Relaxed structures: P-43m Cu3TaS4(100) on Fm-3m CdO(100)

2 cells of Cu3TaS4(100) on 5 of CdO(100), with [011] along [01-3]; the film is strained by −3.4% and −3.4% in the plane and +1.5% along its normal. The learned potential PET-MAD placed the film on the substrate, for up to three pairs of terminations. DFT then relaxed up to 6 Å on each side of the interface, with the rest of the substrate held and the rest of the film rigid, and the same atoms of each slab alone.

The interface (50 Cd, 24 Cu, 50 O, 32 S and 8 Ta atoms), relaxed in r2SCAN+rVV10:
164
Lattice="3.3274 6.6548 0 -6.6548 3.3274 0 0 0 57.6" pbc="T T F"
Cd -1.663 1.662 6.566
O -3.328 3.326 6.559
O 0 3.326 6.559
Cd -4.99 4.989 6.566
Cd -1.663 4.989 6.566
Cd 1.665 4.989 6.566
O -3.328 6.654 6.559
O 0 6.654 6.559
O 3.327 6.654 6.559
Cd -1.663 8.317 6.566
O -1.668 1.662 8.902
Cd -3.33 3.325 8.89
Cd -0.003 3.325 8.89
O -4.995 4.989 8.902
O -1.668 4.989 8.902
O 1.66 4.989 8.902
Cd -3.33 6.653 8.89
Cd -0.003 6.653 8.89
Cd 3.325 6.653 8.89
O -1.668 8.317 8.902
O 0 0 11.23
Cd -1.664 1.664 11.23
O -3.327 3.327 11.23
O 0 3.327 11.23
Cd -4.991 4.991 11.23
Cd -1.664 4.991 11.23
Cd 1.664 4.991 11.23
O -3.327 6.655 11.23
O 0 6.655 11.23
Cd -1.664 8.319 11.23
Cd 0 0 13.583
O -1.664 1.664 13.583
Cd -3.327 3.327 13.583
Cd 0 3.327 13.583
O -4.991 4.991 13.583
O -1.664 4.991 13.583
O 1.664 4.991 13.583
Cd -3.327 6.655 13.583
Cd 0 6.655 13.583
O -1.664 8.319 13.583
O 0 0 15.936
Cd -1.664 1.664 15.936
O -3.327 3.327 15.936
O 0 3.327 15.936
Cd -4.991 4.991 15.936
Cd -1.664 4.991 15.936
Cd 1.664 4.991 15.936
O -3.327 6.655 15.936
O 0 6.655 15.936
Cd -1.664 8.319 15.936
Cd 0 0 18.289
O -1.664 1.664 18.289
Cd -3.327 3.327 18.289
Cd 0 3.327 18.289
O -4.991 4.991 18.289
O -1.664 4.991 18.289
O 1.664 4.991 18.289
Cd -3.327 6.655 18.289
Cd 0 6.655 18.289
O -1.664 8.319 18.289
O 0 0 20.641
Cd -1.664 1.664 20.641
O -3.327 3.327 20.641
O 0 3.327 20.641
Cd -4.991 4.991 20.641
Cd -1.664 4.991 20.641
Cd 1.664 4.991 20.641
O -3.327 6.655 20.641
O 0 6.655 20.641
Cd -1.664 8.319 20.641
Cd 0 0 22.994
O -1.664 1.664 22.994
Cd -3.327 3.327 22.994
Cd 0 3.327 22.994
O -4.991 4.991 22.994
O -1.664 4.991 22.994
O 1.664 4.991 22.994
Cd -3.327 6.655 22.994
Cd 0 6.655 22.994
O -1.664 8.319 22.994
Cd -1.653 1.653 25.325
O -3.314 3.317 25.335
O -0.008 3.341 25.326
Cd -4.985 4.986 25.317
Cd -1.67 4.991 25.313
Cd 1.664 5.004 25.327
O -3.323 6.647 25.336
O -0.022 6.658 25.33
Cd -1.682 8.311 25.331
O -6.646 3.325 25.35
O -1.631 1.677 27.634
Cd -3.41 3.253 27.639
Cd 0.063 3.27 27.638
O -4.927 4.999 27.608
O -1.645 5.039 27.642
O 1.603 5.015 27.625
Cd -3.376 6.713 27.7
Cd 0.035 6.696 27.674
O -1.697 8.288 27.667
Cd -0.005 0.003 27.754
Cu -1.807 4.534 29.434
S -2.681 2.852 30.625
S -6.021 4.439 30.562
S -4.143 7.577 30.672
S -0.78 6.063 30.777
Cu -1.047 1.854 31.949
Ta -3.411 9.37 31.899
Cu -4.329 3.8 31.979
Ta -1.74 4.404 32.079
Cu 0.847 4.967 32.068
Cu -2.457 6.931 32.114
S 1.561 6.791 33.313
S -1.709 8.697 33.334
S -0.134 3.416 33.412
S -3.377 5.296 33.443
Cu -3.414 9.394 34.728
Cu -1.739 4.367 34.794
S -2.563 2.714 36.154
S -5.919 4.388 36.155
S -0.928 6.051 36.155
S -4.227 7.705 36.154
Cu -0.918 1.883 37.547
Cu -4.239 3.545 37.508
Ta -1.743 4.381 37.524
Cu 0.752 5.209 37.508
Cu -2.582 6.874 37.547
Ta -3.407 9.372 37.524
S -0.08 3.56 38.899
S -3.413 5.196 38.896
S 1.578 6.859 38.896
S -1.744 8.551 38.899
Cu -1.747 4.382 40.291
Cu -3.411 9.373 40.291
S -2.563 2.714 41.685
S -5.919 4.388 41.687
S -0.928 6.051 41.687
S -4.227 7.705 41.685
Cu -4.239 3.545 43.04
Cu 0.752 5.209 43.04
Cu -0.918 1.883 43.078
Ta -1.743 4.381 43.056
Cu -2.582 6.874 43.078
Ta -3.407 9.372 43.056
S -0.08 3.56 44.431
S -3.413 5.196 44.428
S 1.578 6.859 44.428
S -1.744 8.551 44.431
Cu -3.416 9.363 45.778
Cu -1.752 4.373 45.852
S -5.913 4.381 47.143
S -4.244 7.696 47.144
S -2.568 2.73 47.265
S -0.929 6.015 47.264
Cu -4.27 3.617 48.542
Cu 0.776 5.129 48.549
Ta -3.408 9.363 48.495
Cu -0.845 1.895 48.562
Cu -2.657 6.844 48.556
Ta -1.745 4.372 48.689
S -0.042 3.517 49.948
S -3.452 5.22 49.943
S 1.561 6.871 49.902
S -1.726 8.52 49.902
Cu -3.418 9.34 51.053

The strained slab of P-43m Cu3TaS4(100) alone (24 Cu, 32 S and 8 Ta atoms), relaxed in r2SCAN+rVV10:
64
Lattice="3.3274 6.6548 0 -6.6548 3.3274 0 0 0 34.56" pbc="T T F"
Cu -1.75 4.38 6.513
S -5.875 4.414 7.625
S -4.269 7.668 7.625
S -2.575 2.694 7.66
S -0.916 6.062 7.661
Ta -3.409 9.369 8.886
Cu -0.831 1.911 9.019
Cu -4.255 3.596 9.015
Cu 0.766 5.156 9.015
Cu -2.659 6.844 9.02
Ta -1.745 4.377 9.08
S 1.601 6.873 10.31
S -1.765 8.537 10.312
S -0.066 3.55 10.425
S -3.425 5.204 10.425
Cu -3.41 9.37 11.717
Cu -1.746 4.378 11.785
S -2.564 2.709 13.144
S -5.92 4.382 13.145
S -0.929 6.046 13.145
S -4.228 7.7 13.144
Cu -0.919 1.877 14.537
Cu -4.24 3.54 14.498
Ta -1.744 4.375 14.514
Cu 0.751 5.204 14.498
Cu -2.583 6.868 14.537
Ta -3.408 9.366 14.514
S -0.081 3.554 15.889
S -3.414 5.19 15.886
S 1.577 6.854 15.886
S -1.745 8.545 15.889
Cu -1.748 4.376 17.282
Cu -3.412 9.367 17.282
S -2.564 2.709 18.676
S -5.92 4.382 18.677
S -0.929 6.046 18.677
S -4.228 7.7 18.676
Cu -4.24 3.54 20.03
Ta -1.744 4.375 20.046
Cu 0.751 5.204 20.03
Ta -3.408 9.366 20.046
Cu -0.919 1.877 20.068
Cu -2.583 6.868 20.068
S -0.081 3.554 21.421
S -3.414 5.19 21.418
S 1.577 6.854 21.418
S -1.745 8.545 21.421
Cu -1.753 4.367 22.842
Cu -3.417 9.358 22.768
S -5.914 4.375 24.133
S -4.245 7.691 24.134
S -2.569 2.724 24.255
S -0.93 6.01 24.254
Cu -4.271 3.612 25.532
Cu 0.775 5.124 25.539
Cu -2.658 6.839 25.547
Ta -3.409 9.358 25.485
Cu -0.846 1.89 25.552
Ta -1.746 4.366 25.679
S -0.043 3.512 26.938
S -3.453 5.215 26.933
S 1.56 6.865 26.892
S -1.727 8.515 26.892
Cu -3.419 9.335 28.043
